Relaxed structures from a DFT study of CO adsorbed on Ru(10-15) precovered with 14.8 O per nm²

They can include metastable forms and reference structures, such as a clean host or a free molecule. Learned potentials proposed many of the starting structures, and made any amorphous part.

A slab (CO21Ru80), relaxed in rev-vdW-DF2 with the first 40 atoms held:
102
Lattice="12.5651 0 0 -1.1695 10.7792 0 0 0 25" pbc="T T F"
Ru 6.883 0.747 6
Ru 6.591 3.442 6
Ru 6.299 6.136 6
Ru 6.006 8.831 6
Ru 0.308 0.034 6.134
Ru 0.016 2.728 6.134
Ru -0.276 5.423 6.134
Ru -0.569 8.118 6.134
Ru 4.544 1.856 6.803
Ru 4.252 4.551 6.803
Ru 3.96 7.246 6.803
Ru 3.667 9.941 6.803
Ru 10.535 1.143 6.937
Ru 10.242 3.838 6.937
Ru 9.95 6.533 6.937
Ru 9.657 9.227 6.937
Ru 2.498 0.271 7.607
Ru 2.205 2.966 7.607
Ru 1.913 5.661 7.607
Ru 1.621 8.355 7.607
Ru 8.196 2.252 7.741
Ru 7.903 4.947 7.741
Ru 7.611 7.642 7.741
Ru 7.318 10.337 7.741
Ru 0.159 1.381 8.411
Ru -0.134 4.075 8.411
Ru -0.426 6.77 8.411
Ru -0.718 9.465 8.411
Ru 6.149 0.667 8.544
Ru 5.857 3.362 8.544
Ru 5.564 6.057 8.544
Ru 5.272 8.752 8.544
Ru 10.385 2.49 9.214
Ru 10.092 5.185 9.214
Ru 9.8 7.88 9.214
Ru 9.508 10.574 9.214
Ru 3.81 1.777 9.348
Ru 3.518 4.471 9.348
Ru 3.225 7.166 9.348
Ru 2.933 9.861 9.348
Ru 8.347 0.901 9.992
Ru 8.052 3.599 9.995
Ru 7.765 6.3 9.992
Ru 7.464 8.989 9.998
Ru 1.771 0.192 10.148
Ru 1.48 2.878 10.107
Ru 1.207 5.584 10.116
Ru 0.895 8.286 10.107
Ru 5.687 4.697 10.803
Ru 5.395 7.412 10.801
Ru 11.997 1.269 10.923
Ru 5.948 2.013 10.852
Ru 11.689 4.004 10.931
Ru 11.399 6.68 10.932
Ru 11.11 9.416 10.922
Ru 5.073 10.09 10.851
Ru 3.678 3.13 11.635
Ru 3.092 8.512 11.638
Ru 4.005 0.434 11.659
Ru 3.385 5.821 11.705
Ru 9.729 2.425 11.771
Ru 9.415 5.109 11.777
Ru 9.152 7.798 11.774
Ru 8.873 10.508 11.79
Ru 1.557 1.562 12.437
Ru 1.231 4.329 12.39
Ru 0.962 6.815 12.39
Ru 0.685 9.588 12.438
Ru 7.596 0.825 12.571
Ru 7.324 3.528 12.588
Ru 7.026 6.218 12.588
Ru 6.733 8.902 12.583
O 9.484 1.049 13.185
Ru 11.911 2.734 13.239
O 2.522 3.097 13.247
O 9.21 3.726 13.189
O 8.917 6.411 13.187
Ru 11.343 7.968 13.239
O 1.956 8.295 13.25
O 8.626 9.1 13.184
O 2.878 0.313 13.27
Ru 11.661 5.355 13.328
Ru 5.006 4.675 13.398
Ru 4.724 7.288 13.4
Ru 11.007 10.74 13.439
Ru 5.261 1.952 13.551
Ru 4.389 10 13.552
O 3.433 5.827 13.746
O 7.13 2.136 13.993
O 6.854 4.836 14.022
O 0.976 5.559 13.976
O 6.565 7.53 14.026
O 6.257 10.22 13.991
O 0.578 1.508 14.204
O -0.284 9.432 14.205
O 11.488 3.849 14.641
O 11.166 6.787 14.64
O 4.618 3.323 14.698
O 4.052 8.525 14.7
O 4.901 0.532 14.764
C 9.831 10.618 14.952
O 9.211 10.556 15.911

A slab (CO21Ru80), relaxed in rev-vdW-DF2 with the first 40 atoms held:
102
Lattice="12.5651 0 0 -1.1695 10.7792 0 0 0 25" pbc="T T F"
Ru 6.883 0.747 6
Ru 6.591 3.442 6
Ru 6.299 6.136 6
Ru 6.006 8.831 6
Ru 0.308 0.034 6.134
Ru 0.016 2.728 6.134
Ru -0.276 5.423 6.134
Ru -0.569 8.118 6.134
Ru 4.544 1.856 6.803
Ru 4.252 4.551 6.803
Ru 3.96 7.246 6.803
Ru 3.667 9.941 6.803
Ru 10.535 1.143 6.937
Ru 10.242 3.838 6.937
Ru 9.95 6.533 6.937
Ru 9.657 9.227 6.937
Ru 2.498 0.271 7.607
Ru 2.205 2.966 7.607
Ru 1.913 5.661 7.607
Ru 1.621 8.355 7.607
Ru 8.196 2.252 7.741
Ru 7.903 4.947 7.741
Ru 7.611 7.642 7.741
Ru 7.318 10.337 7.741
Ru 0.159 1.381 8.411
Ru -0.134 4.075 8.411
Ru -0.426 6.77 8.411
Ru -0.718 9.465 8.411
Ru 6.149 0.667 8.544
Ru 5.857 3.362 8.544
Ru 5.564 6.057 8.544
Ru 5.272 8.752 8.544
Ru 10.385 2.49 9.214
Ru 10.092 5.185 9.214
Ru 9.8 7.88 9.214
Ru 9.508 10.574 9.214
Ru 3.81 1.777 9.348
Ru 3.518 4.471 9.348
Ru 3.225 7.166 9.348
Ru 2.933 9.861 9.348
Ru 8.344 0.904 9.995
Ru 8.057 3.606 9.992
Ru 7.757 6.295 9.998
Ru 7.47 8.985 9.992
Ru 1.773 0.183 10.107
Ru 1.499 2.889 10.115
Ru 1.187 5.591 10.107
Ru 0.893 8.276 10.148
Ru 5.98 2.002 10.803
Ru 5.687 4.717 10.801
Ru 11.982 1.309 10.931
Ru 11.692 3.985 10.932
Ru 11.403 6.722 10.922
Ru 5.365 7.395 10.851
Ru 11.12 9.353 10.923
Ru 5.071 10.097 10.852
Ru 3.971 0.435 11.635
Ru 3.385 5.817 11.638
Ru 3.678 3.126 11.705
Ru 3.127 8.518 11.66
Ru 9.707 2.414 11.776
Ru 9.444 5.103 11.773
Ru 9.165 7.814 11.79
Ru 8.852 10.51 11.771
Ru 1.523 1.633 12.389
Ru 1.254 4.119 12.39
Ru 0.978 6.892 12.438
Ru 0.68 9.646 12.437
Ru 7.617 0.833 12.588
Ru 7.319 3.523 12.588
Ru 7.025 6.207 12.583
Ru 6.719 8.909 12.571
Ru 12.204 0.038 13.239
O 2.815 0.402 13.247
O 9.503 1.032 13.188
O 9.21 3.716 13.186
Ru 11.636 5.272 13.239
O 2.249 5.599 13.25
O 8.917 6.404 13.184
O 8.606 9.134 13.187
Ru 11.954 2.659 13.329
O 2.001 8.396 13.27
Ru 5.298 1.98 13.398
Ru 5.017 4.593 13.401
Ru 11.3 8.045 13.439
Ru 4.682 7.305 13.551
Ru 4.384 10.037 13.551
O 3.726 3.132 13.746
O 7.147 2.141 14.022
O 1.269 2.863 13.976
O 6.857 4.835 14.026
O 6.549 7.526 13.991
O 6.253 10.22 13.993
O 0.008 6.737 14.205
O -0.297 9.592 14.205
O 11.783 1.154 14.642
O 11.46 4.092 14.641
O 4.91 0.629 14.698
O 4.345 5.83 14.7
O 4.024 8.616 14.764
C 10.122 7.926 14.95
O 9.5 7.866 15.909

A slab (O20Ru80), relaxed in rev-vdW-DF2 with the first 40 atoms held:
100
Lattice="12.5651 0 0 -1.1695 10.7792 0 0 0 25" pbc="T T F"
Ru 6.883 0.747 6
Ru 6.591 3.442 6
Ru 6.299 6.136 6
Ru 6.006 8.831 6
Ru 0.308 0.034 6.134
Ru 0.016 2.728 6.134
Ru -0.276 5.423 6.134
Ru -0.569 8.118 6.134
Ru 4.544 1.856 6.803
Ru 4.252 4.551 6.803
Ru 3.96 7.246 6.803
Ru 3.667 9.941 6.803
Ru 10.535 1.143 6.937
Ru 10.242 3.838 6.937
Ru 9.95 6.533 6.937
Ru 9.657 9.227 6.937
Ru 2.498 0.271 7.607
Ru 2.205 2.966 7.607
Ru 1.913 5.661 7.607
Ru 1.621 8.355 7.607
Ru 8.196 2.252 7.741
Ru 7.903 4.947 7.741
Ru 7.611 7.642 7.741
Ru 7.318 10.337 7.741
Ru 0.159 1.381 8.411
Ru -0.134 4.075 8.411
Ru -0.426 6.77 8.411
Ru -0.718 9.465 8.411
Ru 6.149 0.667 8.544
Ru 5.857 3.362 8.544
Ru 5.564 6.057 8.544
Ru 5.272 8.752 8.544
Ru 10.385 2.49 9.214
Ru 10.092 5.185 9.214
Ru 9.8 7.88 9.214
Ru 9.508 10.574 9.214
Ru 3.81 1.777 9.348
Ru 3.518 4.471 9.348
Ru 3.225 7.166 9.348
Ru 2.933 9.861 9.348
Ru 8.341 0.904 9.998
Ru 8.05 3.599 9.996
Ru 7.759 6.3 9.995
Ru 7.461 8.986 10.003
Ru 1.48 2.874 10.109
Ru 1.207 5.584 10.118
Ru 0.894 8.289 10.109
Ru 1.773 0.192 10.162
Ru 5.688 4.698 10.803
Ru 5.4 7.416 10.805
Ru 11.988 1.292 10.906
Ru 5.949 2.004 10.859
Ru 11.687 4 10.929
Ru 11.397 6.683 10.929
Ru 11.107 9.392 10.905
Ru 5.079 10.095 10.861
Ru 3.668 3.122 11.64
Ru 3.084 8.518 11.643
Ru 3.997 0.432 11.672
Ru 3.376 5.82 11.708
Ru 9.732 2.424 11.777
Ru 9.413 5.11 11.776
Ru 9.153 7.801 11.781
Ru 8.86 10.506 11.765
Ru 1.23 4.328 12.391
Ru 0.961 6.815 12.391
Ru 1.52 1.568 12.472
Ru 0.653 9.573 12.471
Ru 7.63 0.825 12.593
Ru 7.324 3.526 12.588
Ru 7.024 6.219 12.589
Ru 6.765 8.909 12.605
O 9.558 1.032 13.203
Ru 11.889 2.729 13.241
O 9.208 3.727 13.19
O 8.915 6.411 13.188
Ru 11.322 7.965 13.24
O 8.695 9.133 13.205
Ru 11.016 10.739 13.2
O 2.865 0.311 13.28
O 2.514 3.083 13.252
Ru 11.664 5.354 13.325
O 1.948 8.305 13.254
Ru 5.003 4.671 13.395
Ru 4.729 7.292 13.395
Ru 5.27 1.953 13.548
Ru 4.405 10.002 13.546
O 3.44 5.833 13.75
O 7.139 2.139 14.001
O 6.85 4.835 14.021
O 0.977 5.558 13.974
O 6.569 7.527 14.033
O 6.272 10.221 14.007
O 0.464 1.436 14.227
O -0.41 9.473 14.223
O 11.501 3.854 14.645
O 11.177 6.783 14.644
O 4.608 3.318 14.69
O 4.055 8.53 14.692
O 4.908 0.529 14.755
